Relaxed structures from a DFT study of a Si dangling bond (backed by three Si, a centre of the Pb family) near the interface of Si2N2O on Si(001)

They can include metastable forms and reference structures, such as a clean host or a free molecule. Learned potentials proposed many of the starting structures, and made any amorphous part.

A reaction's end (H8N50O25Si161), relaxed in r2SCAN:
244
Lattice="11.5491 0 0 0 11.5491 0 -0.0578 0.2343 28.0609" pbc="T T T"
O 7.361 7.477 0.107
N 11.326 0.236 0.169
N 3.501 3.333 0.361
Si 9.493 3.914 0.718
Si 6.538 11.485 0.671
Si 1.381 0.335 0.892
Si 5.101 3.7 0.922
Si 5.897 7.63 0.869
Si 1.367 7.768 0.911
Si 9.7 0.1 0.983
Si 10.479 7.807 0.993
Si 2.074 4.023 1.141
Si 1.896 9.809 2.04
Si 5.813 1.809 2.104
Si 9.62 5.87 2.079
Si 5.962 9.645 2.097
Si 9.523 2.063 2.248
Si 5.584 5.708 2.188
Si 9.755 9.674 2.249
Si 1.67 2.086 2.412
Si 1.92 5.979 2.367
Si 7.642 5.811 3.447
Si 3.896 9.755 3.377
Si 3.805 1.914 3.484
Si 7.622 1.987 3.59
Si 11.47 5.772 3.597
Si 7.784 9.616 3.569
Si 0.089 9.746 3.615
Si 11.356 2.04 3.74
Si 3.824 5.926 3.691
Si 3.824 0.042 4.884
Si 3.829 3.877 4.868
Si 7.666 3.934 4.897
Si 7.676 7.701 4.912
Si 11.527 7.762 4.914
Si 3.861 7.894 4.914
Si 7.693 11.579 4.91
Si 11.505 0.073 5.01
Si 11.47 3.943 5.047
Si 5.737 3.933 6.25
Si 1.919 0.067 6.293
Si 5.751 0.056 6.256
Si 1.921 3.889 6.268
Si 9.535 3.931 6.337
Si 9.598 7.744 6.296
Si 1.916 7.779 6.268
Si 5.762 7.798 6.3
Si 9.572 11.591 6.334
Si 1.914 1.991 7.65
Si 5.753 2.004 7.61
Si 1.929 5.821 7.608
Si 5.726 5.837 7.638
Si 1.887 9.691 7.649
Si 9.573 1.99 7.666
Si 9.579 5.835 7.689
Si 5.753 9.719 7.665
Si 9.568 9.67 7.683
Si 3.837 2.016 8.993
Si 7.649 1.999 9.014
Si 11.522 1.993 8.996
Si 0.002 5.793 8.982
Si 3.81 5.811 9.012
Si 7.642 5.827 9.027
Si 3.813 9.705 9.015
Si 11.521 9.682 9.018
Si 7.65 9.713 9.055
Si -0.004 7.713 10.322
Si 3.807 7.746 10.33
Si 3.813 0.115 10.36
Si 7.651 0.111 10.407
Si -0.014 3.891 10.398
Si 3.802 3.899 10.416
Si 7.653 3.895 10.412
Si 7.637 7.756 10.361
Si 11.521 11.633 10.361
Si 9.607 7.718 11.639
Si 1.895 0.159 11.729
Si 1.903 7.747 11.701
Si 5.705 7.718 11.7
Si 9.607 11.643 11.728
Si 5.706 0.103 11.756
Si 1.881 3.892 11.821
Si 5.722 3.875 11.785
Si 9.603 3.883 11.764
Si 9.622 9.644 12.951
Si 1.895 9.734 12.956
Si 5.686 9.661 12.988
Si 5.731 5.81 13.107
Si 9.583 5.847 13.063
Si 1.898 5.86 13.128
Si 5.676 1.988 13.225
Si 9.656 1.971 13.178
Si 1.856 1.994 13.272
Si 7.662 9.511 14.204
Si 3.764 9.693 14.34
Si -0.006 9.818 14.288
Si 11.478 5.969 14.429
Si 7.696 1.862 14.467
Si 3.839 5.803 14.508
Si 7.672 5.792 14.454
Si 3.764 1.978 14.705
Si 11.492 2.05 14.727
Si 7.652 11.331 15.594
Si 7.608 3.825 15.749
Si 3.772 7.803 15.725
Si -0.025 7.991 15.675
Si 7.602 7.737 15.757
Si 11.471 4.191 15.927
Si 3.788 11.438 15.91
Si 11.432 11.489 15.947
Si 3.758 4.004 16.077
Si 9.565 8.199 16.93
Si 5.837 10.687 16.899
H 8.634 3.767 17.059
Si 1.852 7.875 17.09
Si 5.646 8.177 17.066
Si 5.812 3.654 17.237
Si 9.365 11.107 17.169
Si 1.782 4.66 17.329
Si 1.823 11.112 17.264
Si 10.049 4.219 17.812
O 9.282 1.007 17.984
N 1.698 6.318 18.041
N 1.907 9.454 17.987
N 9.102 9.582 18.057
N 6.073 2.193 18.261
O 5.322 7.275 18.439
O 1.538 3.526 18.511
Si 9.813 6.565 18.492
N 1.943 0.67 18.606
N 6.298 4.692 18.598
Si 6.166 0.494 18.725
N 8.288 7.135 19.112
Si 1.739 2.213 19.428
Si 5.508 5.981 19.422
Si 8.868 1.483 19.467
Si 6.643 3.27 19.496
Si 8.312 8.835 19.486
N 4.869 11.212 19.603
Si 3.33 0.35 19.714
Si 1.133 6.579 19.698
N 11.052 7.089 19.661
Si 1.666 9.471 19.693
N 7.514 0.494 19.865
H 7.95 6.661 19.944
O 6.829 9.384 19.932
N 3.383 2.054 19.976
N 8.237 3.028 19.969
N 4.114 5.143 20.001
O 0.093 9.694 20.047
O 10.132 1.181 20.436
N 2.124 7.929 20.35
N 2.536 10.64 20.612
Si 4.123 3.419 20.669
Si 10.864 8.434 20.734
Si 5.525 10.012 20.75
O 5.718 3.135 20.841
N 1.346 5.327 20.791
O 6.278 6.472 20.831
N 0.816 2.498 20.942
N 9.24 8.797 20.951
Si 3.007 5.481 21.25
N 4.741 8.593 21.437
Si 7.506 0.346 21.582
Si 10.85 2.079 21.586
Si 8.433 3.275 21.684
O 10.046 3.506 21.782
Si 1.345 3.913 21.789
Si 3.09 8.141 21.818
N 3.063 3.886 21.882
N 6.039 11.144 21.984
H 7.695 4.448 22.132
Si 5.919 7.453 22.108
O -0.006 8.227 22.201
Si 2.431 10.789 22.285
N 8.723 10.987 22.337
N 8.042 1.779 22.487
N 3.061 6.59 22.525
Si 8.691 9.303 22.487
O 3.621 0.197 22.719
N 7.176 8.482 22.748
O 1.08 11.427 22.846
N 2.61 9.272 22.998
Si 5.143 0.334 23.214
N 10.756 1.432 23.21
Si 9.141 0.726 23.408
N 5.176 2.046 23.384
H 6.055 2.544 23.428
N 0.809 4.269 23.439
N 5.388 6.391 23.468
H 6.788 8.822 23.63
Si 11.106 8.09 23.756
Si 0.814 1.092 23.889
O 7.951 6.07 23.867
N 10.539 6.511 23.937
N 9.735 9.135 23.924
N 2.202 2.13 23.961
Si 3.78 5.981 23.997
Si 3.877 2.612 24.301
N 3.498 4.321 24.447
Si 11.321 5.112 24.425
Si 6.531 5.972 24.615
Si 1.892 3.683 24.671
Si 2.205 9.374 24.652
Si 9.215 5.955 24.823
N 5.409 11.359 24.811
N 0.886 8.233 24.856
N 8.521 11.575 24.904
N 9.875 4.363 25.015
H 1.797 10.713 24.958
H 5.224 10.411 25.113
O 6.551 4.47 25.225
Si 9.204 10.044 25.286
N 3.214 6.794 25.414
O 0.562 0.723 25.452
O 3.463 9.308 25.75
O 6.438 7.114 25.781
N 0.671 5.545 25.878
Si 1.516 6.994 25.88
N 4.125 2.077 25.97
Si 5.414 0.973 26.07
N 6.858 1.957 26.146
O 8.074 9.2 26.115
O 8.923 6.696 26.242
N 9.79 1.748 26.325
N 1.63 3.247 26.338
O 10.411 10.499 26.288
Si 8.254 0.987 26.368
Si 9.759 3.443 26.444
Si 10.975 0.487 26.544
Si 6.872 3.625 26.599
Si 7.703 7.711 26.608
Si 3.556 7.951 26.657
Si 2.939 2.436 27.145
Si 0.795 4.428 27.259
N 8.367 3.891 27.364
N 1.995 7.677 27.398
O 5.445 11.652 27.457
O 5.778 4.239 27.579
H 10.023 8.184 27.641
N 10.785 3.99 27.696
O 4.722 8.026 27.737
O 2.405 1.015 27.788
N 8.139 0.289 28.003

A reaction's end (H8N50O25Si161), relaxed in r2SCAN:
244
Lattice="11.5491 0 0 0 11.5491 0 -0.0578 0.2343 28.0609" pbc="T T T"
O 7.356 7.474 0.105
N 11.325 0.231 0.17
N 3.5 3.333 0.36
Si 9.491 3.91 0.719
Si 6.537 11.483 0.673
Si 1.38 0.333 0.894
Si 5.1 3.699 0.922
Si 5.892 7.629 0.866
Si 1.365 7.767 0.909
Si 9.699 0.097 0.986
Si 10.477 7.806 0.992
Si 2.073 4.023 1.141
Si 1.898 9.808 2.039
Si 5.814 1.81 2.105
Si 9.622 5.869 2.079
Si 5.962 9.643 2.098
Si 9.525 2.062 2.25
Si 5.585 5.709 2.187
Si 9.757 9.673 2.252
Si 1.67 2.086 2.413
Si 1.921 5.98 2.366
Si 7.644 5.813 3.446
Si 3.898 9.757 3.378
Si 3.807 1.917 3.484
Si 7.624 1.989 3.591
Si 11.473 5.775 3.599
Si 7.785 9.617 3.57
Si 0.092 9.747 3.616
Si 11.358 2.042 3.742
Si 3.826 5.928 3.691
Si 3.829 0.045 4.884
Si 3.833 3.88 4.869
Si 7.671 3.937 4.897
Si 7.682 7.703 4.913
Si 11.533 7.765 4.917
Si 3.866 7.896 4.915
Si 7.698 11.581 4.91
Si 11.511 0.075 5.012
Si 11.475 3.947 5.049
Si 5.743 3.937 6.249
Si 1.926 0.072 6.295
Si 5.757 0.061 6.256
Si 1.928 3.894 6.27
Si 9.541 3.936 6.338
Si 9.604 7.749 6.298
Si 1.924 7.785 6.272
Si 5.768 7.802 6.3
Si 9.578 11.595 6.335
Si 5.761 2.01 7.609
Si 1.94 5.827 7.612
Si 5.735 5.842 7.638
Si 1.923 1.997 7.651
Si 9.581 1.995 7.667
Si 9.586 5.84 7.691
Si 1.899 9.699 7.656
Si 5.762 9.724 7.664
Si 9.576 9.676 7.685
Si -0.019 2.001 8.996
Si 3.848 2.023 8.994
Si 7.657 2.007 9.015
Si 0.011 5.801 8.982
Si 3.823 5.818 9.015
Si 7.65 5.834 9.029
Si -0.019 9.691 9.02
Si 3.83 9.715 9.021
Si 7.658 9.721 9.055
Si 0.005 7.722 10.322
Si 3.826 7.755 10.333
Si -0.017 0.094 10.364
Si 3.838 0.127 10.367
Si 7.661 0.119 10.409
Si -0.004 3.899 10.398
Si 3.819 3.905 10.418
Si 7.662 3.902 10.414
Si 7.644 7.764 10.36
Si 9.614 7.729 11.637
Si 9.615 0.106 11.728
Si 1.914 0.165 11.724
Si 5.721 7.725 11.711
Si 1.918 7.759 11.695
Si 5.728 0.128 11.774
Si 1.895 3.899 11.816
Si 5.735 3.882 11.794
Si 9.613 3.893 11.764
Si 9.627 9.656 12.948
Si 1.907 9.743 12.955
Si 5.697 9.677 12.989
Si 5.749 5.815 13.119
Si 1.924 5.872 13.116
Si 9.576 5.86 13.06
Si 9.658 1.982 13.18
Si 1.891 1.997 13.263
Si 5.722 2.011 13.258
Si 7.67 9.543 14.207
Si 3.774 9.699 14.341
Si 0.001 9.826 14.28
Si 11.494 5.992 14.39
Si 7.736 1.939 14.53
Si 3.853 5.802 14.512
Si 7.68 5.776 14.473
Si -0.031 2.04 14.693
Si 3.791 1.988 14.71
Si 7.661 11.368 15.596
Si 7.601 7.75 15.735
Si 3.779 7.805 15.722
Si -0.019 7.998 15.668
Si 7.824 3.889 15.907
Si 0.003 4.191 15.851
Si 3.799 11.444 15.912
Si 11.439 11.494 15.942
Si 3.808 4.005 16.09
Si 9.56 8.221 16.91
Si 5.848 10.693 16.897
Si 1.856 7.869 17.083
Si 5.652 8.179 17.064
Si 5.898 3.673 17.229
Si 9.368 11.12 17.169
Si 9.74 4.418 17.325
Si 1.8 4.646 17.328
Si 1.828 11.108 17.258
O 9.29 1.01 18.002
N 1.689 6.306 18.03
N 1.907 9.448 17.981
N 9.104 9.59 18.055
N 6.088 2.196 18.265
H 10.083 3.348 18.287
O 5.32 7.271 18.435
O 1.492 3.509 18.493
Si 9.771 6.581 18.466
N 1.932 0.663 18.603
N 6.31 4.697 18.626
Si 6.158 0.498 18.726
N 8.261 7.153 19.094
Si 1.728 2.208 19.42
Si 5.503 5.98 19.426
Si 8.854 1.461 19.486
Si 6.645 3.267 19.507
Si 8.301 8.848 19.48
N 11.022 7.046 19.647
N 4.859 11.214 19.605
Si 3.318 0.346 19.71
Si 1.116 6.557 19.684
Si 1.656 9.457 19.685
N 7.502 0.479 19.875
H 7.917 6.673 19.921
O 6.817 9.386 19.931
N 3.374 2.054 19.963
N 8.245 3.019 19.97
N 4.108 5.139 19.999
O 0.077 9.657 20.028
N 2.107 7.913 20.341
O 10.127 1.169 20.445
N 2.519 10.632 20.605
Si 4.119 3.414 20.664
Si 10.847 8.403 20.723
Si 5.513 10.011 20.749
O 5.712 3.122 20.846
N 1.338 5.314 20.785
O 6.272 6.475 20.834
N 0.81 2.488 20.939
N 9.228 8.788 20.947
Si 2.998 5.473 21.246
N 4.728 8.59 21.435
Si 7.495 0.338 21.592
Si 10.848 2.067 21.593
Si 8.435 3.268 21.686
O 10.047 3.497 21.789
Si 1.34 3.902 21.787
Si 3.076 8.13 21.81
N 3.058 3.878 21.878
N 6.028 11.136 21.989
H 7.694 4.441 22.128
Si 5.909 7.452 22.111
O -0.021 8.198 22.189
Si 2.419 10.78 22.279
N 8.715 10.979 22.339
N 8.038 1.772 22.49
N 3.052 6.582 22.521
Si 8.684 9.295 22.486
N 7.166 8.481 22.75
O 3.611 11.733 22.716
O 1.071 11.422 22.844
N 2.592 9.261 22.989
Si 5.131 0.325 23.218
N 10.752 1.424 23.217
Si 9.136 0.718 23.411
N 5.169 2.036 23.384
H 6.048 2.534 23.42
N 0.804 4.26 23.438
N 5.379 6.388 23.469
H 6.779 8.826 23.629
Si 11.098 8.076 23.749
Si 0.811 1.084 23.893
O 7.943 6.062 23.865
N 10.53 6.499 23.936
N 9.733 9.126 23.919
N 2.199 2.123 23.962
Si 3.773 5.974 23.995
Si 3.873 2.606 24.302
N 3.493 4.314 24.444
Si 11.314 5.101 24.424
Si 6.524 5.966 24.615
Si 2.195 9.363 24.645
Si 1.887 3.676 24.671
Si 9.207 5.943 24.823
N 0.878 8.22 24.848
N 5.399 11.352 24.815
N 8.517 11.566 24.906
N 9.869 4.352 25.015
H 1.785 10.7 24.951
H 5.209 10.406 25.119
O 6.547 4.463 25.224
Si 9.203 10.035 25.284
N 3.207 6.786 25.412
O 0.563 0.715 25.456
O 3.457 9.298 25.74
O 6.432 7.107 25.781
N 0.665 5.536 25.876
Si 1.509 6.985 25.878
N 4.124 2.074 25.971
Si 5.411 0.968 26.071
N 6.856 1.95 26.145
O 8.074 9.19 26.111
O 8.916 6.684 26.242
N 9.788 1.739 26.325
N 1.628 3.241 26.338
O 10.41 10.491 26.287
Si 8.252 0.979 26.37
Si 9.756 3.434 26.445
Si 10.974 0.478 26.546
Si 6.869 3.619 26.599
Si 7.699 7.703 26.607
Si 3.55 7.946 26.653
Si 2.938 2.433 27.146
Si 0.792 4.422 27.259
N 8.364 3.882 27.364
N 1.988 7.674 27.394
O 5.442 11.65 27.46
O 5.777 4.235 27.578
H 10.019 8.184 27.641
N 10.783 3.983 27.695
O 4.716 8.025 27.734
O 2.405 1.013 27.79
N 8.138 0.285 28.006

A reaction's end (H8N50O25Si161), relaxed in r2SCAN:
244
Lattice="11.5491 0 0 0 11.5491 0 -0.0578 0.2343 28.0609" pbc="T T T"
O 7.365 7.47 0.112
N 11.327 0.242 0.173
N 3.501 3.337 0.362
Si 9.493 3.919 0.719
Si 6.538 11.488 0.675
Si 1.383 0.337 0.894
Si 5.101 3.702 0.923
Si 5.9 7.627 0.872
Si 1.369 7.768 0.915
Si 9.701 0.102 0.988
Si 10.481 7.807 0.993
Si 2.074 4.024 1.143
Si 1.897 9.809 2.039
Si 5.814 1.81 2.104
Si 9.621 5.871 2.08
Si 5.964 9.643 2.097
Si 9.524 2.066 2.248
Si 5.585 5.707 2.19
Si 9.756 9.673 2.248
Si 1.671 2.086 2.413
Si 1.92 5.979 2.37
Si 7.643 5.807 3.447
Si 3.897 9.751 3.375
Si 3.806 1.912 3.482
Si 7.623 1.984 3.589
Si 11.47 5.768 3.598
Si 7.786 9.612 3.567
Si 0.09 9.742 3.614
Si 11.356 2.037 3.739
Si 3.825 5.921 3.692
Si 3.829 3.872 4.867
Si 7.667 3.929 4.896
Si 7.678 7.696 4.91
Si 11.528 7.757 4.912
Si 3.862 7.889 4.911
Si 3.825 11.587 4.879
Si 7.695 11.574 4.906
Si 11.505 0.069 5.008
Si 11.47 3.939 5.048
Si 5.738 3.924 6.247
Si 5.752 11.598 6.25
Si 1.92 0.059 6.287
Si 1.923 3.88 6.266
Si 9.536 3.923 6.336
Si 9.599 7.736 6.294
Si 1.918 7.771 6.264
Si 5.764 7.789 6.294
Si 9.573 11.583 6.331
Si 1.915 1.981 7.646
Si 5.753 1.994 7.604
Si 1.932 5.812 7.604
Si 5.728 5.828 7.632
Si 1.888 9.683 7.642
Si 9.573 1.981 7.664
Si 9.58 5.827 7.687
Si 5.755 9.71 7.655
Si 9.569 9.662 7.679
Si 3.838 2.001 8.988
Si 7.647 1.987 9.009
Si 11.523 1.981 8.991
Si 0.005 5.782 8.976
Si 3.813 5.799 9.006
Si 7.641 5.816 9.022
Si 3.817 9.692 9.003
Si 7.648 9.702 9.046
Si 11.523 9.671 9.011
Si -0.002 7.704 10.315
Si 3.811 7.736 10.319
Si 3.824 0.095 10.351
Si 7.648 0.096 10.4
Si -0.012 3.879 10.392
Si 3.806 3.884 10.408
Si 7.651 3.883 10.406
Si 7.632 7.746 10.352
Si 11.523 11.62 10.355
Si 9.605 7.706 11.624
Si 1.905 0.134 11.714
Si 1.909 7.733 11.69
Si 5.703 7.704 11.695
Si 9.604 11.628 11.715
Si 1.886 3.877 11.81
Si 5.721 3.859 11.782
Si 9.603 3.869 11.753
Si 5.71 11.641 11.758
Si 9.616 9.628 12.939
Si 9.561 5.837 13.044
Si 5.687 9.645 12.986
Si 1.9 9.715 12.951
Si 1.907 5.848 13.115
Si 5.726 5.797 13.1
Si 1.888 1.968 13.247
Si 5.691 1.974 13.227
Si 9.643 1.952 13.162
Si 7.663 9.499 14.204
Si 3.765 9.682 14.341
Si -0.009 9.791 14.273
Si 7.658 5.737 14.442
Si 11.471 5.949 14.386
Si 7.699 1.886 14.482
Si 3.839 5.785 14.507
Si 3.779 1.976 14.707
Si 11.513 2.002 14.665
Si 7.658 11.33 15.582
Si 7.583 7.695 15.73
Si 3.768 7.788 15.722
Si -0.027 7.959 15.659
Si 7.811 3.83 15.831
Si 11.512 4.141 15.841
Si 3.798 11.433 15.909
Si 11.44 11.463 15.929
Si 3.796 3.999 16.093
Si 9.547 8.153 16.898
Si 5.849 10.685 16.9
Si 1.845 7.863 17.084
Si 5.645 8.171 17.06
Si 5.909 3.666 17.207
Si 9.372 11.064 17.15
Si 9.732 3.671 17.287
Si 1.766 4.638 17.326
Si 1.828 11.106 17.255
O 9.293 0.916 18.02
N 1.661 6.308 18.039
N 1.904 9.445 17.98
N 9.106 9.539 18.04
N 6.104 2.198 18.255
H 9.798 5.121 18.325
O 5.328 7.277 18.44
O 1.483 3.513 18.505
N 1.935 0.663 18.603
N 6.319 4.7 18.607
Si 9.797 6.675 18.593
Si 6.176 0.504 18.724
N 8.265 7.168 19.17
Si 1.724 2.209 19.424
Si 5.512 5.978 19.419
Si 8.873 1.481 19.472
Si 6.654 3.274 19.496
Si 8.306 8.875 19.499
N 4.871 11.227 19.601
Si 3.329 0.357 19.706
Si 1.136 6.579 19.704
N 11.05 7.104 19.715
Si 1.677 9.475 19.686
N 7.512 0.504 19.88
O 6.824 9.408 19.941
N 3.375 2.064 19.957
N 8.251 3.034 19.976
N 4.113 5.145 19.992
H 7.928 6.711 20.013
O 0.103 9.708 20.041
N 2.123 7.932 20.349
O 10.135 1.189 20.447
N 2.544 10.643 20.611
Si 4.124 3.422 20.656
O 5.716 3.131 20.833
N 1.349 5.328 20.794
O 6.269 6.475 20.837
Si 10.873 8.477 20.764
Si 5.517 10.032 20.755
N 0.818 2.498 20.949
N 9.248 8.844 20.958
Si 3.013 5.482 21.248
N 4.74 8.604 21.437
Si 7.501 0.364 21.595
Si 10.851 2.086 21.598
Si 8.438 3.286 21.689
O 10.051 3.515 21.794
Si 1.352 3.912 21.792
Si 3.092 8.146 21.818
N 3.07 3.887 21.878
N 6.034 11.156 21.99
H 7.699 4.462 22.127
Si 5.915 7.462 22.111
O 0.002 8.268 22.223
Si 2.431 10.794 22.285
N 8.713 11.004 22.355
N 8.041 1.796 22.5
N 3.066 6.594 22.521
Si 8.685 9.322 22.501
O 3.616 0.206 22.723
N 7.176 8.488 22.75
O 1.079 11.434 22.845
N 2.612 9.277 23
Si 5.138 0.342 23.221
N 10.756 1.439 23.221
Si 9.137 0.741 23.422
N 5.176 2.053 23.389
H 6.054 2.551 23.428
N 0.813 4.277 23.439
N 5.388 6.401 23.472
H 6.795 8.809 23.642
Si 11.104 8.107 23.774
Si 0.815 1.096 23.894
O 7.952 6.076 23.866
N 10.543 6.523 23.936
N 9.727 9.145 23.937
N 2.201 2.137 23.964
Si 3.781 5.987 23.998
Si 3.877 2.619 24.304
N 3.498 4.328 24.448
Si 11.325 5.122 24.423
Si 6.534 5.979 24.616
Si 1.892 3.69 24.675
Si 2.211 9.382 24.656
Si 9.218 5.964 24.821
N 5.405 11.366 24.816
N 0.886 8.247 24.868
N 8.517 11.586 24.916
N 9.879 4.374 25.013
H 1.813 10.725 24.953
H 5.231 10.416 25.117
O 6.552 4.477 25.226
Si 9.197 10.055 25.299
N 3.214 6.803 25.411
O 0.564 0.723 25.456
O 6.442 7.122 25.781
O 3.466 9.313 25.756
N 0.675 5.551 25.876
Si 1.518 7.001 25.884
N 4.125 2.083 25.973
Si 5.414 0.979 26.075
O 8.069 9.209 26.128
N 6.856 1.965 26.154
O 8.928 6.707 26.239
N 9.791 1.757 26.329
N 1.629 3.251 26.34
O 10.408 10.507 26.297
Si 8.254 0.998 26.378
Si 9.761 3.453 26.443
Si 10.975 0.495 26.549
Si 6.872 3.634 26.601
Si 7.705 7.716 26.613
Si 3.56 7.954 26.66
Si 2.938 2.44 27.147
Si 0.797 4.435 27.261
N 8.368 3.901 27.362
N 2 7.676 27.403
O 5.445 11.656 27.46
O 5.778 4.248 27.58
H 10.027 8.186 27.64
N 10.785 4.001 27.695
O 4.728 8.023 27.737
O 2.405 1.018 27.788
N 8.14 0.296 28.009

A reaction's end (H8N50O25Si161), relaxed in HSE06:
244
Lattice="11.5491 0 0 0 11.5491 0 -0.0578 0.2343 28.0609" pbc="T T T"
O 7.343 7.488 0.096
N 11.327 0.227 0.166
N 3.506 3.324 0.37
Si 9.504 3.91 0.727
Si 6.545 11.497 0.675
Si 1.379 0.33 0.893
Si 5.1 3.692 0.941
Si 5.883 7.633 0.86
Si 1.362 7.759 0.91
Si 9.704 0.101 0.98
Si 10.476 7.804 1.012
Si 2.081 4.016 1.143
Si 1.892 9.803 2.04
Si 5.819 1.808 2.124
Si 9.624 5.866 2.094
Si 5.961 9.649 2.094
Si 5.584 5.713 2.191
Si 9.532 2.06 2.254
Si 9.757 9.68 2.256
Si 1.673 2.081 2.414
Si 1.922 5.976 2.368
Si 3.896 9.759 3.376
Si 3.807 1.913 3.489
Si 7.642 5.814 3.452
Si 7.632 1.991 3.6
Si 11.476 5.773 3.604
Si 7.783 9.619 3.569
Si 0.092 9.747 3.62
Si 11.363 2.041 3.747
Si 3.826 5.93 3.695
Si 3.827 0.043 4.888
Si 3.833 3.88 4.869
Si 7.673 3.939 4.903
Si 7.682 7.705 4.914
Si 11.533 7.764 4.919
Si 3.865 7.9 4.916
Si 7.699 11.58 4.913
Si 11.513 0.074 5.016
Si 11.478 3.946 5.054
Si 1.926 0.071 6.299
Si 5.757 0.061 6.257
Si 1.931 3.894 6.273
Si 5.742 3.937 6.251
Si 9.543 3.937 6.341
Si 9.603 7.75 6.299
Si 1.923 7.787 6.273
Si 5.767 7.803 6.301
Si 9.579 11.594 6.337
Si 5.76 2.009 7.61
Si 1.94 5.828 7.612
Si 5.734 5.842 7.638
Si 1.923 1.997 7.654
Si 9.58 1.995 7.668
Si 9.586 5.842 7.693
Si 1.898 9.699 7.658
Si 5.762 9.724 7.665
Si 9.576 9.675 7.687
Si -0.02 2.001 8.997
Si 3.847 2.023 8.995
Si 7.656 2.007 9.015
Si 0.011 5.801 8.983
Si 3.822 5.818 9.015
Si 7.648 5.834 9.029
Si 3.829 9.716 9.021
Si 11.529 9.691 9.022
Si 7.657 9.722 9.056
Si 0.005 7.722 10.322
Si 3.825 7.756 10.332
Si -0.018 0.094 10.364
Si 3.837 0.127 10.367
Si 7.659 0.119 10.409
Si -0.005 3.9 10.399
Si 3.817 3.905 10.418
Si 7.661 3.903 10.414
Si 7.643 7.765 10.36
Si 9.614 7.728 11.636
Si 9.614 0.106 11.728
Si 1.912 0.165 11.723
Si 5.719 7.728 11.709
Si 1.917 7.759 11.694
Si 5.726 0.13 11.774
Si 1.894 3.898 11.816
Si 5.733 3.883 11.793
Si 9.612 3.894 11.764
Si 9.627 9.655 12.947
Si 1.907 9.742 12.953
Si 5.694 9.678 12.988
Si 5.745 5.819 13.114
Si 1.921 5.872 13.116
Si 9.575 5.861 13.059
Si 9.657 1.982 13.178
Si 1.888 1.996 13.262
Si 5.719 2.011 13.256
Si 7.668 9.545 14.203
Si 3.772 9.698 14.34
Si 0.001 9.827 14.279
Si 11.493 5.994 14.39
Si 7.733 1.942 14.527
Si 3.851 5.803 14.509
Si 7.675 5.782 14.466
Si 3.788 1.985 14.708
Si 11.516 2.039 14.692
Si 7.658 11.368 15.592
Si 3.774 7.805 15.722
Si 7.598 7.755 15.73
Si -0.022 8 15.668
Si -0.002 4.191 15.849
Si 7.815 3.895 15.899
Si 3.795 11.439 15.911
Si 11.439 11.491 15.943
Si 3.805 4.003 16.082
Si 9.553 8.229 16.908
Si 5.846 10.688 16.895
Si 1.851 7.866 17.086
Si 5.652 8.174 17.058
Si 5.895 3.666 17.228
Si 9.364 11.12 17.165
Si 9.728 4.43 17.311
Si 1.797 4.643 17.326
Si 1.829 11.102 17.264
O 9.289 1.003 18.006
N 1.687 6.303 18.028
N 1.905 9.444 17.984
N 9.104 9.594 18.048
N 6.086 2.192 18.26
H 10.05 3.359 18.275
O 5.327 7.256 18.42
O 1.498 3.497 18.482
Si 9.771 6.59 18.46
N 1.94 0.656 18.61
N 6.305 4.686 18.624
Si 6.157 0.495 18.726
N 8.264 7.163 19.088
Si 1.733 2.205 19.422
Si 5.502 5.972 19.42
Si 8.85 1.457 19.486
Si 6.642 3.257 19.505
Si 8.305 8.856 19.474
N 11.023 7.044 19.64
N 4.862 11.213 19.604
Si 3.32 0.341 19.713
Si 1.117 6.554 19.682
Si 1.662 9.451 19.688
N 7.497 0.481 19.875
H 7.907 6.684 19.908
O 6.822 9.395 19.929
N 3.373 2.049 19.967
N 8.244 3.015 19.963
N 4.109 5.13 19.995
O 0.088 9.65 20.037
N 2.111 7.905 20.339
O 10.123 1.171 20.443
N 2.532 10.622 20.61
Si 4.119 3.414 20.66
Si 10.85 8.397 20.719
O 5.71 3.118 20.842
N 1.344 5.311 20.782
O 6.264 6.474 20.826
Si 5.519 10.016 20.751
N 0.809 2.49 20.934
N 9.233 8.796 20.937
Si 3 5.473 21.24
N 4.733 8.595 21.433
Si 7.495 0.338 21.591
Si 10.847 2.067 21.588
Si 8.436 3.26 21.677
O 10.045 3.492 21.781
Si 1.343 3.899 21.788
Si 3.082 8.132 21.803
N 3.06 3.879 21.876
N 6.028 11.141 21.991
H 7.696 4.433 22.122
Si 5.908 7.45 22.104
O -0.035 8.177 22.187
Si 2.424 10.774 22.285
N 8.711 10.978 22.34
N 8.043 1.768 22.484
N 3.069 6.583 22.51
Si 8.686 9.294 22.477
N 7.17 8.475 22.738
O 3.615 11.717 22.74
O 1.083 11.434 22.839
N 2.584 9.251 22.986
Si 5.135 0.324 23.228
N 10.755 1.42 23.208
Si 9.141 0.717 23.404
N 5.166 2.034 23.393
H 6.04 2.538 23.412
N 0.801 4.26 23.435
N 5.384 6.391 23.469
H 6.786 8.816 23.618
Si 11.091 8.069 23.747
Si 0.814 1.09 23.887
O 7.945 6.052 23.872
N 9.732 9.128 23.912
N 2.195 2.136 23.963
Si 3.776 5.977 23.988
N 10.525 6.497 23.954
Si 3.866 2.609 24.303
N 3.491 4.32 24.442
Si 11.312 5.097 24.424
Si 6.527 5.979 24.62
Si 2.183 9.35 24.641
Si 1.886 3.69 24.677
Si 9.203 5.939 24.836
N 0.871 8.206 24.844
N 5.412 11.359 24.825
H 1.752 10.684 24.938
N 8.529 11.577 24.905
N 9.872 4.355 25.028
H 5.196 10.422 25.136
O 6.547 4.49 25.258
Si 9.209 10.043 25.276
O 0.562 0.714 25.447
N 3.205 6.796 25.402
O 3.437 9.302 25.743
O 6.436 7.137 25.766
N 0.69 5.513 25.862
Si 1.511 6.977 25.869
N 4.125 2.08 25.971
Si 5.422 0.986 26.07
N 6.868 1.963 26.144
O 8.089 9.197 26.11
O 8.905 6.686 26.247
N 9.796 1.743 26.329
N 1.637 3.235 26.342
O 10.413 10.495 26.279
Si 8.26 0.987 26.371
Si 10.976 0.48 26.541
Si 9.765 3.436 26.456
Si 6.882 3.626 26.613
Si 7.698 7.717 26.603
Si 3.539 7.948 26.65
Si 2.943 2.43 27.151
Si 0.803 4.414 27.259
N 8.377 3.881 27.378
N 1.979 7.663 27.39
O 5.452 11.679 27.465
O 5.795 4.219 27.609
N 10.792 3.989 27.701
O 4.7 8.02 27.735
H 10.014 8.171 27.661
O 2.405 1.013 27.796
N 8.143 0.295 28.006
